Relaxed structures from a DFT study of these cases:
- B on Si's site with added H near the interface of SiO2 on Si(001)
- B on Si's site near the interface of SiO2 on Si(001)

They can include metastable forms and reference structures, such as a clean host or a free molecule. Learned potentials proposed many of the starting structures, and made any amorphous part.

A periodic cell (BH6O86Si165, charge +1), relaxed in r2SCAN:
258
Lattice="12.1738 0 0 0 12.1738 0 -0.3008 0.1299 29.8115" pbc="T T T"
O 0.976 8.328 0.018
O 5.985 6.071 0.117
Si 9.376 11.256 0.109
O 3.827 1.393 0.235
Si 2.474 8.951 0.402
Si 2.274 0.933 0.543
O 10.428 10.09 0.488
Si 4.493 5.555 0.637
Si 11.734 7.679 0.636
Si 7.13 10.573 0.631
Si 5.309 1.926 0.705
Si 11.916 3.914 0.741
Si 7.475 6.62 0.676
Si 9.567 3.286 0.902
O 9.894 0.305 1.024
Si 2.336 10.986 1.698
Si 3.53 7.343 1.837
Si 6.129 0.08 1.938
Si 7.216 8.595 1.941
Si 10.915 9.437 1.933
Si 1.121 2.44 1.965
Si 8.421 4.967 2.048
Si 12.109 5.872 2.002
Si 4.83 3.741 2.084
Si 9.671 1.394 2.228
Si 5.338 8.011 3.25
Si 0.526 10.417 3.173
Si 4.188 11.561 3.159
Si 2.93 3.14 3.327
Si 1.775 6.644 3.269
Si 9.05 9.095 3.344
Si 7.816 0.687 3.45
Si 6.652 4.285 3.426
Si 10.254 5.555 3.402
Si 11.587 1.786 3.465
Si 3.558 1.22 4.582
Si 1.135 8.552 4.562
Si 4.766 9.804 4.647
Si 10.88 3.68 4.719
Si 2.368 4.917 4.739
Si 5.998 6.18 4.662
Si 8.455 10.964 4.694
Si -0.039 12.111 4.739
Si 7.212 2.478 4.808
Si 9.657 7.345 4.778
Si 1.788 0.609 6.035
Si 5.339 1.832 6.045
Si 11.529 7.973 6.035
Si 2.941 9.158 5.989
Si 6.606 10.365 6.034
Si 9.066 3.078 6.104
Si 0.528 4.309 6.067
Si 4.207 5.528 6.054
Si 7.807 6.737 6.08
Si 10.272 11.565 6.07
Si 9.678 1.238 7.428
Si 1.149 2.453 7.389
Si 4.778 3.675 7.404
Si 8.425 4.908 7.444
Si -0.069 6.139 7.414
Si 3.571 7.354 7.397
Si 7.215 8.558 7.441
Si 10.888 9.758 7.437
Si 2.367 10.965 7.402
Si 5.988 12.188 7.407
Si 7.824 0.638 8.753
Si 11.502 1.877 8.776
Si 2.963 3.075 8.761
Si 6.593 4.28 8.788
Si 10.276 5.524 8.772
Si 1.762 6.727 8.77
Si 5.39 7.935 8.792
Si 9.057 9.139 8.8
Si 0.535 10.395 8.775
Si 4.171 11.56 8.781
Si -0.071 0.057 10.128
Si 3.568 1.241 10.116
Si 7.233 2.461 10.13
Si 10.918 3.717 10.149
Si 2.376 4.894 10.131
Si 1.128 8.551 10.113
Si 8.436 10.996 10.117
Si 5.964 6.097 10.171
Si 9.661 7.302 10.169
Si 4.769 9.744 10.159
Si 1.741 0.663 11.496
Si 5.398 1.849 11.466
Si 9.07 3.104 11.473
Si 0.588 4.332 11.529
Si 7.82 6.679 11.519
Si 11.515 7.89 11.511
Si 2.933 9.088 11.51
Si 6.601 10.395 11.48
Si 10.256 11.627 11.465
Si 4.143 5.519 11.576
Si 9.683 1.297 12.827
Si 7.149 8.534 12.792
Si 10.837 9.76 12.756
Si 2.323 10.957 12.773
Si 5.997 12.225 12.848
Si 1.204 2.498 12.892
Si 4.804 3.643 12.863
Si 8.475 4.871 12.916
Si 0.174 6.177 12.945
Si 3.336 7.27 12.987
Si 8.979 9.188 14.119
Si 0.498 10.27 14.113
Si 4.118 11.574 14.144
Si 7.838 0.739 14.177
Si 11.507 1.908 14.196
Si 10.431 5.515 14.164
B 1.735 6.704 14.233
Si 5.305 7.958 14.163
Si 3.034 3.085 14.313
Si 6.603 4.233 14.286
Si 2.41 5.112 15.412
Si 9.737 7.381 15.393
Si 1.143 8.334 15.373
Si 8.37 11.045 15.45
Si -0.098 12.152 15.393
Si 5.965 6.165 15.488
Si 4.758 9.785 15.536
Si 3.574 1.133 15.645
Si 10.936 3.716 15.627
Si 7.155 2.392 15.755
Si 7.955 6.599 16.665
Si 10.311 11.405 16.712
Si 1.758 0.084 16.801
Si 11.342 8.411 16.825
Si 2.787 9.292 16.78
Si 6.424 10.93 16.79
Si 8.902 3.559 16.889
Si 0.729 4.345 16.864
Si 5.535 1.054 17.006
Si 4.218 5.596 16.951
O 8.296 5.071 17.121
O 10.863 9.924 17.14
O 2.227 10.75 17.238
H 4.601 4.31 17.607
O 0.433 5.747 17.629
O 7.861 7.644 17.905
H 10.076 12.22 17.933
O 1.147 3.301 18.048
O 1.295 0.714 18.229
O 3.052 8.417 18.151
O 6.871 10.164 18.182
O 11.401 7.836 18.348
O 9.244 3.12 18.428
Si 4.128 7.288 18.64
Si 11.73 6.339 18.844
Si 7.018 8.678 18.819
O 5.531 8.06 18.928
Si 1.611 2.087 19.009
O 10.367 5.496 18.975
Si 4.623 1.341 19.215
O 3.215 2.182 19.244
Si 9.669 4.176 19.596
O 4.344 12.012 19.801
O 3.713 6.716 20.125
O 5.639 2.135 20.196
O 0.422 6.337 20.184
O 7.82 8.817 20.21
O 0.781 2.04 20.398
O 8.393 4.664 20.424
O 10.762 3.453 20.5
H 2.138 11.024 20.583
O 6.064 5.729 20.793
O 10.602 0.892 21.112
O 8.018 1.484 21.075
H 2.408 7.984 21.1
O 8.727 11.151 21.105
Si 3.47 11.396 21.053
Si 11.543 2.223 21.165
Si 4.699 6.363 21.389
Si 6.568 2.036 21.517
Si 7.266 4.939 21.527
Si 8.123 9.71 21.53
Si 9.127 0.446 21.634
Si 0.545 6.944 21.674
O 4.206 10.102 21.683
O 1.727 8.037 21.778
O 6.737 3.527 22.122
O 11.325 7.652 22.059
O 3.363 0.364 22.199
O 5.063 7.71 22.193
O 3.999 5.251 22.325
O 6.725 9.838 22.318
O 9.2 9.042 22.511
O 5.88 1.08 22.64
O 0.786 5.672 22.644
Si 5.239 9.267 22.59
O 11.787 2.66 22.704
O 7.778 5.852 22.764
Si 4.351 1.143 23.208
O 3.913 2.691 23.167
O 9.974 4.582 23.193
Si 10.393 8.243 23.224
O 9.046 0.518 23.251
Si 3.881 4.237 23.582
Si 11.004 3.514 23.838
Si 8.958 5.657 23.856
O 9.737 7.046 24.107
Si 1.08 5.301 24.18
O 11.288 9.156 24.227
O 4.989 9.434 24.192
O 2.462 4.497 24.297
O 11.309 0.24 24.46
Si 9.855 0.931 24.579
O 4.256 0.458 24.681
O 10.095 2.521 24.729
O -0.09 4.318 24.734
O 5.05 4.517 24.676
O 1.145 6.663 25.034
O 1.707 12 24.964
O 4.808 7.057 25.132
O 8.392 5.111 25.261
Si 5.44 8.51 25.449
O 7.067 8.495 25.607
Si 0.23 12.161 25.607
Si 11.185 9.382 25.837
Si 3.097 12.283 25.759
O 9.067 0.445 25.884
Si 4.951 5.623 25.855
O 9.593 9.43 26.106
O -0.237 10.755 26.304
Si 1.123 7.379 26.477
O 2.265 8.527 26.503
O 0.321 1.319 26.57
O 11.869 8.139 26.64
Si 8.076 9.267 26.62
O 2.92 1.401 26.733
Si 7.754 5.077 26.736
O 3.318 11.013 26.733
O 3.684 5.255 26.771
O 6.285 5.746 26.75
O 7.461 10.754 26.824
O 4.824 8.978 26.879
O 7.467 3.556 27.189
Si 3.329 9.485 27.25
Si 8.288 12.097 27.177
Si 1.566 1.934 27.453
O 1.754 3.555 27.62
O 1.391 6.216 27.598
O 7.282 1.036 27.761
Si 2.481 5.012 27.809
O 8.738 5.876 27.756
O 8.172 8.475 28.029
Si 7.295 2.517 28.402
O 9.336 11.736 28.36
Si 8.744 7.152 28.785
O 3.024 9.386 28.845
O 1.284 1.223 28.89
H -0.148 4.282 29.147
H 6.031 10.487 29.207
O 5.904 2.611 29.25
O 3.164 5.159 29.28
O 10.272 7.42 29.33
O 8.568 2.797 29.357

A periodic cell (BH6O86Si165, charge -1), relaxed in r2SCAN:
258
Lattice="12.1738 0 0 0 12.1738 0 -0.3008 0.1299 29.8115" pbc="T T T"
O 0.97 8.33 0.008
O 5.98 6.073 0.11
Si 9.363 11.256 0.115
O 3.819 1.392 0.219
Si 2.467 8.952 0.412
O 10.424 10.1 0.488
Si 2.269 0.926 0.552
Si 4.491 5.554 0.648
Si 11.729 7.683 0.642
Si 7.12 10.569 0.639
Si 5.298 1.923 0.71
Si 11.914 3.912 0.746
Si 7.467 6.619 0.685
Si 9.566 3.289 0.907
O 9.875 0.319 1.009
Si 2.33 10.984 1.694
Si 3.523 7.342 1.833
Si 6.12 0.082 1.939
Si 7.21 8.592 1.945
Si 10.912 9.439 1.934
Si 1.12 2.435 1.962
Si 12.103 5.874 1.994
Si 4.827 3.738 2.081
Si 8.417 4.968 2.05
Si 9.664 1.397 2.229
Si 0.519 10.419 3.178
Si 4.18 11.561 3.164
Si 2.924 3.142 3.33
Si 1.768 6.644 3.272
Si 5.33 8.01 3.254
Si 9.046 9.098 3.347
Si 6.646 4.285 3.428
Si 10.251 5.557 3.403
Si 7.811 0.69 3.45
Si 11.583 1.783 3.463
Si 3.548 1.221 4.581
Si 1.127 8.551 4.559
Si 4.757 9.803 4.648
Si 10.875 3.68 4.713
Si 2.365 4.919 4.737
Si 5.994 6.181 4.66
Si 8.446 10.965 4.692
Si -0.046 12.111 4.74
Si 7.205 2.481 4.809
Si 9.654 7.346 4.778
Si 1.781 0.611 6.038
Si 5.332 1.831 6.045
Si 11.524 7.973 6.039
Si 2.932 9.157 5.991
Si 6.6 10.365 6.036
Si 9.061 3.078 6.104
Si 0.521 4.309 6.066
Si 4.2 5.531 6.057
Si 7.802 6.738 6.08
Si 10.265 11.563 6.072
Si 9.673 1.238 7.427
Si 1.143 2.457 7.389
Si 4.773 3.677 7.4
Si 8.422 4.908 7.443
Si -0.072 6.138 7.414
Si 3.564 7.355 7.4
Si 7.21 8.556 7.441
Si 10.88 9.757 7.44
Si 2.357 10.965 7.401
Si 5.981 12.186 7.406
Si 7.821 0.636 8.754
Si 11.497 1.875 8.778
Si 2.955 3.081 8.761
Si 6.584 4.282 8.788
Si 10.268 5.526 8.774
Si 1.752 6.729 8.776
Si 5.385 7.937 8.793
Si 9.054 9.136 8.806
Si 0.531 10.392 8.78
Si 4.166 11.557 8.781
Si -0.077 0.055 10.133
Si 3.56 1.243 10.11
Si 7.227 2.46 10.128
Si 2.373 4.899 10.138
Si 1.119 8.552 10.125
Si 8.43 10.992 10.122
Si 10.912 3.718 10.15
Si 5.959 6.098 10.175
Si 9.659 7.3 10.181
Si 4.762 9.742 10.162
Si 1.742 0.661 11.498
Si 5.389 1.848 11.466
Si 9.058 3.106 11.475
Si 0.574 4.337 11.531
Si 7.809 6.678 11.521
Si 11.511 7.889 11.521
Si 2.936 9.086 11.509
Si 6.6 10.387 11.481
Si 10.257 11.617 11.473
Si 4.132 5.529 11.581
Si 9.676 1.296 12.826
Si 7.145 8.531 12.807
Si 10.829 9.754 12.781
Si 2.317 10.952 12.776
Si 5.989 12.221 12.845
Si 1.196 2.501 12.889
Si 4.799 3.646 12.862
Si 8.47 4.873 12.926
Si 0.161 6.172 12.966
Si 3.329 7.279 13.007
Si 8.971 9.175 14.124
Si 0.512 10.263 14.112
Si 4.121 11.568 14.143
Si 7.833 0.734 14.176
Si 11.501 1.905 14.197
Si 10.412 5.523 14.161
B 1.729 6.708 14.214
Si 5.296 7.955 14.158
Si 3.023 3.088 14.308
Si 6.584 4.237 14.284
Si 2.389 5.114 15.41
Si 9.723 7.376 15.43
Si 1.141 8.333 15.405
Si -0.097 12.148 15.387
Si 5.959 6.171 15.505
Si 4.761 9.781 15.55
Si 8.374 11.045 15.454
Si 3.565 1.132 15.636
Si 10.919 3.716 15.623
Si 7.15 2.393 15.749
Si 7.938 6.588 16.653
Si 10.32 11.393 16.702
Si 1.757 0.075 16.792
Si 0.715 4.336 16.842
Si 11.351 8.404 16.799
Si 2.794 9.292 16.761
Si 6.43 10.919 16.777
Si 8.892 3.556 16.879
Si 4.194 5.599 16.937
Si 5.531 1.046 16.987
O 8.285 5.061 17.146
O 10.862 9.917 17.15
O 2.231 10.75 17.242
H 4.583 4.326 17.619
O 0.426 5.724 17.64
O 7.849 7.624 17.917
H 10.084 12.218 17.919
O 1.141 3.288 18.032
O 1.296 0.699 18.231
O 3.05 8.433 18.159
O 6.865 10.156 18.185
O 11.406 7.836 18.342
O 9.245 3.112 18.425
Si 4.117 7.291 18.623
Si 11.721 6.343 18.831
Si 7.009 8.666 18.809
Si 1.605 2.08 18.991
O 10.355 5.505 18.994
O 5.521 8.053 18.953
Si 4.621 1.343 19.19
O 3.207 2.175 19.254
Si 9.658 4.176 19.582
O 4.353 12.017 19.807
O 3.699 6.717 20.12
O 5.629 2.137 20.19
O 0.409 6.333 20.183
O 7.808 8.811 20.211
O 0.77 2.041 20.386
O 8.381 4.651 20.426
O 10.74 3.453 20.508
H 2.139 11.02 20.571
O 6.055 5.728 20.796
Si 3.468 11.4 21.04
O 10.595 0.891 21.117
O 8.007 1.481 21.081
H 2.388 7.986 21.073
O 8.719 11.149 21.11
Si 11.535 2.226 21.152
Si 4.686 6.368 21.374
Si 6.554 2.036 21.507
Si 7.256 4.934 21.521
Si 8.113 9.705 21.521
Si 9.119 0.445 21.631
Si 0.537 6.944 21.662
O 4.199 10.108 21.688
O 1.724 8.034 21.769
O 6.723 3.524 22.123
O 11.321 7.656 22.062
O 3.346 0.361 22.197
O 5.055 7.709 22.193
O 3.991 5.255 22.32
O 6.719 9.837 22.322
O 9.19 9.041 22.512
O 5.866 1.08 22.635
O 0.777 5.678 22.643
Si 5.232 9.266 22.585
O 11.785 2.658 22.697
O 7.769 5.844 22.764
Si 4.337 1.142 23.199
O 3.9 2.692 23.166
O 9.968 4.58 23.194
Si 10.383 8.242 23.221
O 9.04 0.515 23.252
Si 3.874 4.24 23.573
Si 11.002 3.511 23.829
Si 8.949 5.653 23.854
O 9.728 7.043 24.104
Si 1.074 5.304 24.175
O 11.276 9.154 24.229
O 4.982 9.432 24.189
O 2.456 4.501 24.292
O 11.305 0.236 24.46
Si 9.851 0.928 24.577
O 4.245 0.457 24.675
O 10.095 2.518 24.724
O -0.094 4.316 24.729
O 5.042 4.517 24.67
O 1.137 6.662 25.034
O 1.699 11.993 24.964
O 4.798 7.056 25.129
O 8.387 5.109 25.262
Si 5.431 8.509 25.446
O 7.058 8.495 25.605
Si 0.223 12.158 25.609
Si 11.175 9.378 25.838
Si 3.091 12.279 25.755
O 9.068 0.443 25.884
Si 4.942 5.621 25.851
O 9.584 9.425 26.108
O -0.246 10.751 26.303
Si 1.118 7.376 26.48
O 2.259 8.525 26.5
O 0.318 1.316 26.57
O 11.863 8.135 26.638
Si 8.065 9.267 26.624
O 2.914 1.396 26.729
Si 7.748 5.081 26.739
O 6.278 5.749 26.741
O 3.314 11.008 26.725
O 3.675 5.251 26.764
O 7.453 10.757 26.811
O 4.816 8.975 26.877
O 7.457 3.561 27.191
Si 8.282 12.098 27.178
Si 3.322 9.481 27.255
Si 1.562 1.927 27.461
O 1.753 3.549 27.616
O 1.387 6.21 27.594
O 7.279 1.044 27.75
Si 2.48 5.007 27.814
O 8.729 5.888 27.752
O 8.157 8.476 28.029
Si 7.289 2.52 28.409
O 9.324 11.728 28.358
Si 8.734 7.157 28.797
O 3.016 9.386 28.844
O 1.28 1.211 28.888
H -0.161 4.279 29.147
O 5.896 2.607 29.247
H 6.03 10.484 29.208
O 3.167 5.156 29.276
O 10.266 7.431 29.324
O 8.565 2.803 29.352

A periodic cell (BH6O86Si165, net moment 1 μB), relaxed in r2SCAN:
258
Lattice="12.1738 0 0 0 12.1738 0 -0.3008 0.1299 29.8115" pbc="T T T"
O 0.977 8.33 0.012
O 5.986 6.073 0.114
Si 9.372 11.256 0.114
O 3.826 1.392 0.226
Si 2.474 8.953 0.409
Si 2.275 0.929 0.549
O 10.43 10.097 0.488
Si 4.496 5.555 0.644
Si 11.736 7.682 0.64
Si 7.128 10.571 0.637
Si 5.306 1.925 0.709
Si 11.919 3.913 0.745
Si 7.474 6.62 0.682
Si 9.571 3.288 0.905
O 9.886 0.313 1.017
Si 2.336 10.985 1.694
Si 3.53 7.343 1.834
Si 6.128 0.081 1.938
Si 7.217 8.593 1.944
Si 10.917 9.438 1.934
Si 1.125 2.437 1.963
Si 8.423 4.968 2.05
Si 12.11 5.874 1.996
Si 4.832 3.74 2.082
Si 9.671 1.397 2.229
Si 0.526 10.42 3.176
Si 4.187 11.562 3.162
Si 2.93 3.142 3.328
Si 1.775 6.644 3.27
Si 5.337 8.011 3.252
Si 9.051 9.098 3.346
Si 6.652 4.285 3.427
Si 10.257 5.557 3.402
Si 7.816 0.69 3.45
Si 11.589 1.785 3.464
Si 3.556 1.221 4.58
Si 1.135 8.552 4.558
Si 4.765 9.804 4.646
Si 10.882 3.681 4.714
Si 2.371 4.919 4.736
Si 6 6.181 4.659
Si 8.453 10.965 4.692
Si -0.039 12.111 4.739
Si 7.212 2.481 4.808
Si 9.659 7.346 4.777
Si 1.788 0.611 6.036
Si 5.339 1.831 6.043
Si 11.53 7.973 6.036
Si 2.94 9.158 5.989
Si 6.606 10.366 6.034
Si 9.067 3.078 6.103
Si 0.529 4.31 6.065
Si 4.208 5.53 6.055
Si 7.808 6.738 6.079
Si 10.271 11.564 6.07
Si 9.679 1.239 7.426
Si 1.15 2.456 7.388
Si 4.779 3.677 7.4
Si 8.428 4.908 7.441
Si -0.067 6.139 7.412
Si 3.572 7.355 7.397
Si 7.216 8.557 7.439
Si 10.887 9.758 7.437
Si 2.365 10.965 7.399
Si 5.987 12.187 7.405
Si 7.825 0.638 8.752
Si 11.504 1.877 8.775
Si 2.963 3.078 8.76
Si 6.593 4.281 8.787
Si 10.277 5.526 8.771
Si 1.761 6.729 8.771
Si 5.391 7.937 8.792
Si 9.058 9.138 8.802
Si 0.536 10.394 8.776
Si 4.171 11.559 8.78
Si -0.071 0.057 10.129
Si 3.567 1.242 10.111
Si 7.234 2.461 10.128
Si 10.919 3.718 10.148
Si 2.378 4.897 10.132
Si 1.127 8.552 10.117
Si 8.435 10.995 10.117
Si 5.965 6.098 10.171
Si 9.664 7.301 10.173
Si 4.768 9.744 10.159
Si 1.744 0.663 11.496
Si 5.397 1.849 11.465
Si 9.069 3.105 11.472
Si 0.586 4.335 11.528
Si 7.819 6.679 11.52
Si 11.516 7.89 11.515
Si 2.937 9.087 11.509
Si 6.603 10.393 11.48
Si 10.258 11.624 11.467
Si 4.142 5.523 11.578
Si 9.682 1.297 12.826
Si 7.15 8.533 12.798
Si 10.836 9.758 12.765
Si 2.323 10.955 12.774
Si 5.996 12.224 12.846
Si 1.204 2.5 12.89
Si 4.805 3.644 12.862
Si 8.477 4.872 12.92
Si 0.173 6.175 12.953
Si 3.336 7.274 12.994
Si 8.979 9.183 14.121
Si 0.505 10.269 14.112
Si 4.121 11.572 14.143
Si 7.838 0.737 14.176
Si 11.507 1.907 14.196
Si 10.428 5.518 14.163
B 1.735 6.706 14.227
Si 5.304 7.957 14.161
Si 3.033 3.087 14.311
Si 6.599 4.234 14.285
Si 2.405 5.113 15.413
Si 9.736 7.38 15.407
Si 1.144 8.334 15.385
Si -0.095 12.151 15.391
Si 5.967 6.168 15.494
Si 4.761 9.784 15.541
Si 8.373 11.045 15.451
Si 3.572 1.133 15.641
Si 10.933 3.716 15.626
Si 7.157 2.393 15.753
Si 7.953 6.595 16.661
Si 10.316 11.402 16.709
Si 1.759 0.081 16.798
Si 11.348 8.41 16.817
Si 2.791 9.293 16.774
Si 6.428 10.926 16.785
Si 8.901 3.558 16.886
Si 0.727 4.342 16.856
Si 4.213 5.599 16.946
Si 5.536 1.05 16.998
O 8.296 5.068 17.133
O 10.864 9.923 17.146
O 2.23 10.751 17.242
H 4.599 4.319 17.615
O 0.432 5.738 17.635
O 7.86 7.637 17.911
H 10.08 12.22 17.928
O 1.148 3.298 18.045
O 1.297 0.709 18.23
O 3.053 8.425 18.156
O 6.871 10.162 18.184
O 11.406 7.837 18.348
O 9.248 3.118 18.428
Si 4.127 7.291 18.634
Si 11.729 6.341 18.84
Si 7.018 8.674 18.816
O 5.531 8.058 18.94
Si 1.611 2.085 19.003
O 10.364 5.502 18.986
Si 4.626 1.341 19.205
O 3.214 2.178 19.25
Si 9.667 4.177 19.592
O 4.352 12.014 19.805
O 3.71 6.719 20.124
O 5.638 2.135 20.194
O 0.419 6.336 20.185
O 7.818 8.815 20.211
O 0.78 2.04 20.395
O 8.39 4.658 20.427
O 10.756 3.454 20.504
H 2.142 11.022 20.578
O 6.063 5.728 20.796
Si 3.472 11.397 21.048
O 10.602 0.893 21.115
O 8.016 1.482 21.079
H 2.404 7.975 21.087
O 8.727 11.151 21.107
Si 11.542 2.225 21.161
Si 4.697 6.366 21.384
Si 6.565 2.036 21.514
Si 7.265 4.936 21.526
Si 8.122 9.708 21.527
Si 9.127 0.446 21.634
Si 0.544 6.945 21.67
O 4.206 10.105 21.686
O 1.731 8.034 21.774
O 6.733 3.526 22.124
O 11.326 7.656 22.061
O 3.358 0.363 22.198
O 5.065 7.71 22.194
O 3.997 5.254 22.324
O 6.725 9.839 22.32
O 9.199 9.042 22.512
O 5.875 1.079 22.638
O 0.783 5.675 22.645
Si 5.24 9.267 22.59
O 11.789 2.66 22.702
O 7.776 5.848 22.765
Si 4.347 1.143 23.204
O 3.91 2.692 23.165
O 9.973 4.581 23.195
Si 10.392 8.244 23.224
O 9.047 0.516 23.252
Si 3.88 4.239 23.579
Si 11.005 3.513 23.836
Si 8.957 5.655 23.857
O 9.736 7.045 24.106
Si 1.079 5.303 24.18
O 11.285 9.156 24.229
O 4.99 9.434 24.191
O 2.46 4.497 24.294
O 11.31 0.239 24.461
Si 9.856 0.929 24.58
O 4.252 0.458 24.678
O 10.097 2.519 24.728
O -0.09 4.318 24.733
O 5.049 4.518 24.674
O 1.144 6.663 25.035
O 1.705 11.996 24.965
O 4.806 7.056 25.13
O 8.393 5.111 25.263
Si 5.439 8.509 25.45
O 7.066 8.495 25.607
Si 0.229 12.16 25.61
Si 11.183 9.381 25.839
Si 3.096 12.281 25.758
O 9.07 0.443 25.885
Si 4.949 5.623 25.854
O 9.591 9.428 26.107
O -0.239 10.754 26.305
Si 1.124 7.378 26.481
O 2.265 8.526 26.502
O 0.323 1.319 26.571
O 11.869 8.137 26.639
Si 8.074 9.267 26.624
O 2.92 1.399 26.732
Si 7.754 5.08 26.74
O 6.284 5.748 26.746
O 3.32 11.01 26.729
O 3.681 5.254 26.767
O 7.459 10.756 26.818
O 4.824 8.976 26.879
O 7.465 3.56 27.191
Si 8.287 12.098 27.179
Si 3.329 9.483 27.254
Si 1.567 1.931 27.459
O 1.757 3.552 27.619
O 1.392 6.213 27.597
O 7.283 1.041 27.755
Si 2.484 5.01 27.814
O 8.736 5.884 27.755
O 8.168 8.477 28.03
Si 7.295 2.519 28.407
O 9.332 11.732 28.36
Si 8.743 7.156 28.793
O 3.024 9.387 28.846
O 1.285 1.216 28.89
H -0.152 4.281 29.147
O 5.903 2.609 29.25
H 6.035 10.485 29.208
O 3.17 5.158 29.278
O 10.273 7.428 29.328
O 8.57 2.8 29.355
